Relaxed point defects in ScAlO3 (P63cm)

Each is one defect in a periodic cell, named by the atoms that it adds and removes. Nearby atoms may have rearranged, and its site needn't be the most stable one. Unless it was free, the lattice is the bulk crystal's, which may come from another functional.

One O vacancy (Al18O53Sc18, charge +2), loosely relaxed in r2SCAN:
89
Lattice="8.3899 4.8439 0 0 9.6879 0 0 0 11.3341" pbc="T T T"
Al 4.663 8.071 0.041
Al 4.663 11.302 0.041
Al 1.855 9.687 0.063
O 2.779 1.642 0.183
O 5.593 6.471 0.215
O 2.78 8.042 0.184
O 8.379 8.077 0.164
O 8.38 11.294 0.163
O 5.593 12.901 0.216
O 1.918 3.405 1.815
O 4.504 4.843 1.834
O 1.919 6.281 1.816
O 7.551 6.334 1.839
O 7.326 9.688 1.824
O 7.553 13.04 1.84
O 4.683 8.252 1.906
O 1.834 9.687 1.926
O 4.682 11.122 1.907
Sc 2.735 1.765 2.577
Sc 5.604 3.245 2.638
Sc 5.604 6.442 2.64
Sc 2.735 7.923 2.575
Sc 8.382 8.068 2.665
Sc 8.384 11.305 2.667
Sc 5.737 9.687 3.021
Sc 2.805 4.842 3.146
Sc 0.004 9.687 3.109
O 1.011 1.762 3.811
O 3.795 3.114 3.806
O 0.784 4.843 3.845
O 6.386 4.843 3.818
O 3.795 6.572 3.805
O 1.013 7.926 3.812
O 6.611 7.962 3.83
O 6.611 11.414 3.829
O 5.439 9.689 5.328
O 2.812 4.845 5.433
O 0.015 9.688 5.408
Al 0.966 1.599 5.646
Al 3.739 3.199 5.641
Al 6.524 4.844 5.646
Al 3.74 6.489 5.641
Al 6.515 8.048 5.646
Al 0.967 8.089 5.646
O 2.874 8.195 5.6
O 2.873 11.181 5.598
Al 6.515 11.328 5.646
Al 0.928 4.844 5.659
O 5.588 3.237 5.804
O 5.589 6.452 5.803
O 8.387 8.054 5.836
O 8.387 11.323 5.836
Al 3.76 9.688 5.962
O 0.962 1.486 7.477
O 3.617 3.267 7.474
O 1.078 4.843 7.482
O 6.68 4.843 7.478
O 3.619 6.418 7.473
O 0.962 8.201 7.477
O 6.415 8.23 7.467
O 6.415 11.144 7.466
O 3.831 9.688 7.674
Sc 5.59 6.46 8.302
Sc 8.385 8.067 8.262
Sc 8.387 11.308 8.262
Sc 5.589 12.913 8.302
Sc 2.787 1.632 8.536
Sc 2.786 8.054 8.534
Sc 2.793 4.844 8.731
Sc 0 -0.001 8.751
Sc 5.618 9.688 8.83
O 1.758 3.142 9.508
O 4.804 4.843 9.489
O 1.76 6.544 9.509
O 7.392 6.574 9.486
O 7.608 9.687 9.483
O 7.391 12.8 9.486
O 4.624 7.927 9.556
O 1.975 9.687 9.585
O 4.626 11.447 9.558
O 2.802 4.842 11.087
O -0.001 9.686 11.148
O 5.599 9.686 11.143
Al 1.839 3.259 11.314
Al 4.661 4.842 11.328
Al 1.84 6.426 11.314
Al 7.458 6.464 11.326
Al 7.475 9.686 11.302
Al 7.458 12.908 11.326

One O vacancy (Al18O53Sc18), loosely relaxed in r2SCAN:
89
Lattice="8.3899 4.8439 0 0 9.6879 0 0 0 11.3341" pbc="T T T"
Al 4.664 4.842 0.004
Al 7.458 6.463 0.002
Al 4.654 8.073 0.002
Al 4.654 11.299 0.003
Al 7.457 12.91 0.002
O 2.793 1.615 0.173
O -0.001 6.455 0.167
O 5.59 6.466 0.179
O 2.794 8.069 0.173
O 8.389 8.075 0.17
O 5.59 12.905 0.179
O 1.94 3.357 1.839
O 4.513 4.843 1.834
O 1.938 6.331 1.839
O 7.536 6.328 1.834
O 7.302 9.69 1.837
O 7.535 13.047 1.834
O 4.722 8.216 1.853
O 1.748 9.686 1.856
O 4.722 11.158 1.854
Sc 2.799 1.622 2.66
Sc 5.594 6.458 2.656
Sc 2.799 8.063 2.661
Sc 8.386 8.073 2.657
Sc 8.387 11.301 2.654
Sc 5.592 12.915 2.657
Sc 2.797 4.843 3.121
Sc 0.008 9.687 3.121
Sc 5.597 9.686 3.138
O 1 1.747 3.838
O 3.802 3.111 3.841
O 0.786 4.843 3.841
O 6.384 4.843 3.836
O 3.803 6.576 3.84
O 0.999 7.942 3.839
O 6.603 7.938 3.839
O 6.603 11.438 3.838
O 2.793 4.844 5.439
O 8.389 4.845 5.43
O 5.604 9.688 5.414
Al 3.709 9.688 5.582
Al 0.929 1.623 5.665
Al 3.731 3.23 5.667
Al 0.923 4.844 5.668
Al 6.519 4.844 5.665
Al 3.731 6.459 5.666
Al 0.929 8.065 5.664
Al 6.528 8.064 5.665
Al 6.528 11.312 5.664
O 2.783 1.635 5.828
O 5.593 3.233 5.829
O 5.593 6.456 5.828
O 2.783 8.054 5.826
O 8.387 8.074 5.838
O 8.388 11.302 5.839
O 0.851 1.484 7.502
O 3.661 3.362 7.503
O 1.078 4.843 7.504
O 6.672 4.844 7.502
O 3.66 6.324 7.502
O 0.851 8.203 7.501
O 6.449 8.198 7.5
O 3.875 9.687 7.463
O 6.449 11.177 7.499
Sc 5.593 3.23 8.327
Sc 0 6.458 8.325
Sc 5.594 6.456 8.327
Sc 2.798 8.076 8.298
Sc 8.389 8.072 8.326
Sc 2.799 11.298 8.298
Sc 2.797 4.844 8.787
Sc 0.003 9.687 8.784
Sc 5.586 9.688 8.769
O 1.792 3.101 9.508
O 4.811 4.844 9.517
O 1.793 6.586 9.508
O 7.384 6.58 9.514
O 4.583 7.953 9.505
O 2.018 9.687 9.5
O 7.595 9.688 9.509
O 4.583 11.421 9.506
O 7.383 12.795 9.513
O 2.794 4.842 11.104
O 0.012 9.686 11.112
O 5.588 9.686 11.109
Al 1.86 3.224 11.332
Al 1.86 6.461 11.331
Al 1.878 9.686 11.331
Al 7.458 9.687 11.333

One O vacancy (Al18O53Sc18, charge -2), loosely relaxed in r2SCAN:
89
Lattice="8.3899 4.8439 0 0 9.6879 0 0 0 11.3341" pbc="T T T"
Al 7.458 6.46 0.001
Al 1.872 9.692 0
Al 7.451 12.913 -0.001
O 0.009 3.22 0.163
O 5.597 6.448 0.166
O 2.802 8.076 0.169
O 2.805 11.299 0.16
O 8.384 11.299 0.169
O 5.592 12.908 0.161
O 1.943 3.346 1.823
O 4.521 4.836 1.823
O 1.954 6.306 1.799
O 7.534 6.329 1.841
O 4.75 8.19 1.825
O 1.717 9.693 1.834
O 7.313 9.666 1.825
O 4.74 11.168 1.829
O 7.529 13.051 1.832
Sc 0.008 6.456 2.632
Sc 2.795 8.064 2.634
Sc 0.007 3.214 2.674
Sc 5.604 6.445 2.671
Sc 2.797 11.29 2.681
Sc 5.605 12.913 2.676
Sc 2.801 4.835 3.114
Sc 5.6 9.677 3.145
Sc 0.009 9.681 3.238
O 3.803 3.106 3.834
O 0.804 4.863 3.817
O 3.778 6.578 3.814
O 1.046 7.87 3.78
O 6.598 7.947 3.822
O 3.589 9.67 3.831
O 6.612 11.419 3.829
O 1.05 1.76 3.853
O 6.347 4.814 3.853
O 2.797 4.846 5.429
O 5.612 9.666 5.427
Al 0.602 1.566 5.647
Al 6.708 5.121 5.648
Al 0.915 8.142 5.624
Al 3.745 3.21 5.67
Al 0.954 4.902 5.667
Al 3.668 6.467 5.667
Al 6.609 7.935 5.66
Al 3.717 9.69 5.665
Al 6.534 11.318 5.664
O 0.015 6.469 5.838
O 2.797 8.063 5.838
O 0.054 3.386 5.871
O 5.428 6.503 5.872
O 2.845 11.302 5.876
O 5.583 12.889 5.873
O 0.839 1.471 7.495
O 3.64 3.391 7.514
O 1.112 4.894 7.534
O 6.695 4.855 7.497
O 3.597 6.325 7.537
O 0.853 8.217 7.522
O 6.462 8.186 7.507
O 3.89 9.657 7.511
O 6.47 11.151 7.509
Sc 2.794 1.613 8.233
Sc 5.597 3.234 8.238
Sc 0.012 3.24 8.271
Sc 0.007 6.474 8.309
Sc 5.579 6.456 8.276
Sc 2.781 8.075 8.315
Sc 2.797 4.845 8.799
Sc 8.386 4.854 8.788
Sc 5.6 9.681 8.774
O 1.788 3.087 9.499
O 4.824 4.841 9.502
O 1.784 6.598 9.532
O 7.381 6.594 9.512
O 4.592 7.938 9.511
O 2.016 9.701 9.51
O 7.612 9.682 9.511
O 4.592 11.424 9.491
O 7.373 12.794 9.509
O 2.804 4.83 11.09
O 0.002 9.686 11.103
O 5.596 9.682 11.097
Al 1.866 3.21 11.322
Al 4.676 4.834 11.323
Al 1.864 6.46 11.329
Al 4.667 8.061 11.331
Al 7.467 9.677 11.33
Al 4.661 11.303 11.321

One O vacancy (Al18O53Sc18, charge -1, atomic moments summing to 0.4 μB), loosely relaxed in r2SCAN:
89
Lattice="8.3899 4.8439 0 0 9.6879 0 0 0 11.3341" pbc="T T T"
Al 7.437 9.592 0.005
O 5.595 3.235 0.159
O 5.583 6.442 0.186
O 2.787 8.078 0.167
O 2.89 11.278 0.193
O 8.364 11.281 0.172
O 1.89 3.364 1.825
O 4.498 4.828 1.836
O 1.935 6.332 1.834
O 7.555 6.365 1.838
O 4.731 8.223 1.834
O 1.703 9.695 1.836
O 7.521 13.045 1.84
O 7.314 9.682 1.86
O 4.772 11.189 1.853
Sc 2.802 1.623 2.604
Sc 5.598 6.464 2.585
Sc 2.793 8.082 2.626
Sc 8.383 11.306 2.627
Sc 5.594 3.238 2.663
Sc 8.384 8.08 2.708
Sc 2.793 4.85 3.102
Sc 8.389 4.851 3.104
Sc 5.59 9.696 3.116
O 1.019 1.739 3.848
O 3.784 3.105 3.837
O 6.379 4.863 3.833
O 3.802 6.59 3.827
O 6.579 7.941 3.846
O 1.002 7.953 3.835
O 3.573 9.702 3.834
O 6.605 11.436 3.849
O 0.789 4.862 3.852
O 8.385 4.847 5.43
O 2.799 4.855 5.431
O 5.586 9.695 5.429
Al 0.936 1.619 5.665
Al 3.726 3.234 5.66
Al 0.93 4.857 5.668
Al 6.517 4.856 5.66
Al 3.73 6.472 5.658
Al 0.933 8.076 5.661
Al 6.515 8.07 5.663
Al 3.718 9.693 5.66
Al 6.527 11.314 5.662
O 2.798 1.621 5.84
O 5.589 3.241 5.821
O 5.586 6.461 5.834
O 2.793 8.08 5.821
O 8.386 8.08 5.823
O 8.389 11.313 5.838
O 0.852 1.482 7.489
O 3.651 3.37 7.491
O 1.084 4.85 7.493
O 6.674 4.852 7.497
O 3.65 6.343 7.5
O 0.861 8.21 7.499
O 6.44 8.205 7.49
O 3.873 9.683 7.496
O 6.443 11.175 7.486
Sc 2.794 1.62 8.314
Sc 5.589 3.234 8.312
Sc 5.593 6.462 8.337
Sc 2.791 8.077 8.339
Sc 8.384 8.076 8.306
Sc 8.384 11.303 8.32
Sc 2.791 4.842 8.807
Sc 8.382 4.846 8.811
Sc 5.591 9.697 8.791
O 1.783 3.102 9.479
O 4.806 4.847 9.497
O 1.779 6.589 9.505
O 7.397 6.605 9.495
O 4.591 7.95 9.503
O 2.011 9.71 9.502
O 7.601 9.685 9.486
O 4.592 11.447 9.483
O 7.367 12.765 9.484
O 2.782 4.825 11.09
O 5.557 9.722 11.087
O 8.358 14.459 11.079
Al 1.746 3.084 11.325
Al 4.656 4.844 11.328
Al 1.847 6.444 11.331
Al 7.616 6.599 11.332
Al 4.682 8.067 11.332
Al 1.829 9.744 11.33
Al 4.685 11.323 11.327
Al 7.445 12.894 11.325

One O vacancy (Al18O53Sc18, charge +1, atomic moments summing to 0.4 μB), loosely relaxed in r2SCAN:
89
Lattice="8.3899 4.8439 0 0 9.6879 0 0 0 11.3341" pbc="T T T"
Al 4.663 8.067 0.015
Al 1.866 9.685 0.029
Al 4.662 11.303 0.013
O 2.789 1.626 0.18
O 5.595 6.461 0.19
O 2.79 8.055 0.176
O 8.386 8.074 0.167
O 8.387 11.296 0.17
O 5.595 12.907 0.186
O 1.934 3.375 1.828
O 4.51 4.839 1.832
O 1.936 6.31 1.831
O 7.545 6.331 1.837
O 7.305 9.685 1.837
O 7.542 13.042 1.837
O 4.716 8.22 1.861
O 1.769 9.684 1.877
O 4.717 11.152 1.859
Sc 2.776 1.678 2.605
Sc 5.6 3.235 2.65
Sc 5.6 6.446 2.646
Sc 2.776 8.006 2.612
Sc 8.388 8.069 2.664
Sc 8.388 11.301 2.659
Sc 2.805 4.838 3.133
Sc 0.005 9.685 3.117
Sc 5.639 9.686 3.083
O 1.017 1.744 3.828
O 3.8 3.1 3.828
O 0.787 4.842 3.842
O 6.385 4.842 3.832
O 3.803 6.577 3.825
O 1.011 7.938 3.828
O 6.604 7.952 3.837
O 6.606 11.419 3.837
O 2.806 4.844 5.437
O 0.009 9.687 5.426
O 5.518 9.686 5.387
Al 0.951 1.608 5.657
Al 3.738 3.213 5.655
Al 0.929 4.842 5.663
Al 6.525 4.841 5.658
Al 3.738 6.474 5.654
Al 0.952 8.077 5.656
O 2.835 8.129 5.722
Al 6.525 8.052 5.656
O 2.835 11.245 5.738
Al 6.525 11.319 5.656
O 0.002 3.218 5.833
O 5.592 3.233 5.822
O 0.002 6.467 5.837
O 5.593 6.452 5.823
Al 3.746 9.685 5.813
O 0.903 1.486 7.492
O 3.641 3.319 7.491
O 1.081 4.84 7.493
O 6.679 4.841 7.492
O 3.637 6.371 7.489
O 0.91 8.2 7.492
O 6.436 8.215 7.484
O 6.435 11.157 7.483
O 3.86 9.681 7.578
Sc 0 6.458 8.291
Sc 5.595 6.457 8.311
Sc 8.386 8.071 8.297
Sc 5.595 12.914 8.315
Sc 2.794 1.619 8.416
Sc 2.793 8.062 8.432
Sc 2.796 4.843 8.762
Sc 0.002 9.686 8.771
Sc 5.607 9.686 8.808
O 1.78 3.115 9.509
O 4.808 4.843 9.498
O 1.777 6.566 9.513
O 7.389 6.578 9.499
O 4.608 7.934 9.528
O 1.998 9.689 9.545
O 7.607 9.688 9.502
O 4.604 11.435 9.526
O 7.392 12.792 9.498
O 2.8 4.84 11.096
O 0.004 9.684 11.123
O 5.597 9.684 11.117
Al 1.852 3.239 11.325
Al 4.666 4.84 11.33
Al 1.852 6.443 11.328
Al 7.459 6.461 11.331
Al 7.468 9.685 11.325
Al 7.459 12.908 11.331

One O vacancy (Al18O53Sc18, charge -4), loosely relaxed in r2SCAN:
89
Lattice="8.3899 4.8439 0 0 9.6879 0 0 0 11.3341" pbc="T T T"
Al 7.455 6.463 0.015
Al 1.871 9.688 0.014
Al 7.455 12.912 0.016
O 2.798 1.616 0.148
O 0.002 3.23 0.149
O 5.591 3.231 0.149
O 0.003 6.457 0.15
O 5.591 6.458 0.149
O 2.799 8.071 0.149
O 1.952 3.381 1.784
O 4.488 4.846 1.785
O 1.953 6.31 1.785
O 7.525 6.34 1.84
O 4.741 8.208 1.811
O 1.729 9.688 1.839
O 7.307 9.688 1.814
O 4.737 11.174 1.814
O 7.527 13.038 1.841
Sc 2.777 1.609 2.667
Sc 0.007 3.209 2.664
Sc 5.608 3.246 2.668
Sc 5.607 6.442 2.667
Sc 0.007 6.479 2.667
Sc 2.777 8.077 2.668
Sc 2.797 4.843 3.108
Sc 5.594 9.688 3.156
Sc 0.002 0.002 3.494
O 1.106 1.916 3.805
O 3.793 3.117 3.823
O 0.804 4.843 3.822
O 6.181 4.849 3.807
O 3.795 6.573 3.819
O 1.109 7.776 3.805
O 6.594 7.958 3.828
O 3.596 9.688 3.826
O 6.594 11.42 3.825
O 2.798 4.847 5.435
O 5.595 9.698 5.432
Al 0.823 1.42 5.604
Al 6.755 4.832 5.607
Al 0.809 8.271 5.603
Al 3.721 3.241 5.667
Al 0.946 4.844 5.667
Al 3.724 6.453 5.667
Al 6.588 7.97 5.655
Al 3.628 9.69 5.655
Al 6.583 11.404 5.655
O 2.853 1.682 5.891
O 5.503 3.216 5.891
O 0.035 3.311 5.892
O 0.032 6.374 5.89
O 5.507 6.481 5.893
O 2.863 8.015 5.891
O 0.844 1.461 7.522
O 3.629 3.4 7.543
O 1.131 4.844 7.544
O 6.702 4.844 7.523
O 3.628 6.286 7.544
O 0.846 8.226 7.52
O 6.457 8.197 7.507
O 3.875 9.692 7.511
O 6.456 11.183 7.51
Sc 5.596 6.445 8.25
Sc 2.786 8.069 8.248
Sc 2.784 1.62 8.253
Sc 0.011 3.22 8.252
Sc 5.594 3.244 8.252
Sc 0.013 6.467 8.25
Sc 0 -0.001 8.794
Sc 2.797 4.844 8.805
Sc 5.597 9.689 8.761
O 1.781 3.087 9.508
O 4.828 4.845 9.507
O 1.783 6.603 9.508
O 7.379 6.596 9.52
O 4.591 7.948 9.497
O 2.023 9.687 9.519
O 7.607 9.689 9.5
O 4.59 11.431 9.499
O 7.379 12.779 9.521
O 2.797 4.844 11.062
O 0 9.687 11.103
O 5.595 9.689 11.084
Al 1.86 3.22 11.315
Al 4.671 4.845 11.315
Al 1.861 6.468 11.315
Al 4.658 8.068 11.324
Al 7.467 9.689 11.326
Al 4.659 11.309 11.326

One O vacancy (Al18O53Sc18, charge -3, atomic moments summing to 0.5 μB), loosely relaxed in r2SCAN:
89
Lattice="8.3899 4.8439 0 0 9.6879 0 0 0 11.3341" pbc="T T T"
Al 7.457 6.461 0.013
Al 1.871 9.691 0.01
Al 7.453 12.914 0.011
O 0.006 3.226 0.157
O 5.594 6.453 0.157
O 2.8 8.075 0.159
O 2.801 11.302 0.151
O 8.387 11.301 0.16
O 5.592 12.913 0.153
O 1.95 3.366 1.799
O 4.5 4.84 1.799
O 1.955 6.304 1.789
O 7.53 6.333 1.844
O 4.745 8.201 1.818
O 1.718 9.693 1.841
O 7.309 9.679 1.819
O 4.737 11.172 1.822
O 7.529 13.049 1.841
Sc 0.01 6.472 2.649
Sc 2.781 8.071 2.649
Sc 2.783 1.607 2.677
Sc 0.009 3.209 2.666
Sc 5.608 3.239 2.671
Sc 5.604 6.441 2.666
Sc 2.799 4.839 3.113
Sc 5.596 9.683 3.15
Sc 0.004 9.686 3.404
O 1.084 1.859 3.829
O 3.8 3.11 3.829
O 6.24 4.837 3.826
O 0.801 4.855 3.819
O 3.785 6.577 3.816
O 1.084 7.812 3.794
O 6.595 7.953 3.825
O 3.591 9.679 3.829
O 6.603 11.421 3.828
O 2.796 4.847 5.434
O 5.602 9.681 5.433
Al 0.711 1.493 5.623
Al 6.725 4.987 5.623
Al 0.872 8.209 5.611
Al 3.737 3.224 5.667
Al 0.949 4.877 5.665
Al 3.693 6.46 5.665
Al 6.61 7.932 5.654
Al 3.683 9.689 5.661
Al 6.551 11.345 5.66
O 0.055 3.341 5.882
O 0.024 6.433 5.861
O 5.468 6.476 5.881
O 2.819 8.04 5.864
O 2.86 11.332 5.887
O 5.548 12.889 5.884
O 0.842 1.466 7.507
O 3.635 3.398 7.526
O 1.118 4.873 7.537
O 6.7 4.85 7.508
O 3.613 6.31 7.539
O 0.848 8.223 7.521
O 6.462 8.186 7.502
O 3.885 9.669 7.512
O 6.464 11.161 7.51
Sc 2.791 1.616 8.238
Sc 5.597 3.238 8.242
Sc 0.013 3.23 8.261
Sc 5.587 6.449 8.264
Sc 0.009 6.473 8.28
Sc 2.781 8.072 8.283
Sc 2.797 4.846 8.798
Sc 8.389 4.849 8.791
Sc 5.598 9.684 8.768
O 1.785 3.088 9.5
O 4.826 4.843 9.503
O 1.783 6.602 9.52
O 7.381 6.596 9.518
O 4.592 7.942 9.505
O 2.02 9.695 9.515
O 7.609 9.683 9.505
O 4.591 11.428 9.493
O 7.377 12.788 9.515
O 2.8 4.837 11.07
O 0.001 9.687 11.104
O 5.595 9.687 11.089
Al 1.863 3.215 11.317
Al 4.674 4.839 11.317
Al 1.862 6.464 11.321
Al 4.662 8.065 11.329
Al 7.466 9.683 11.329
Al 4.659 11.307 11.323
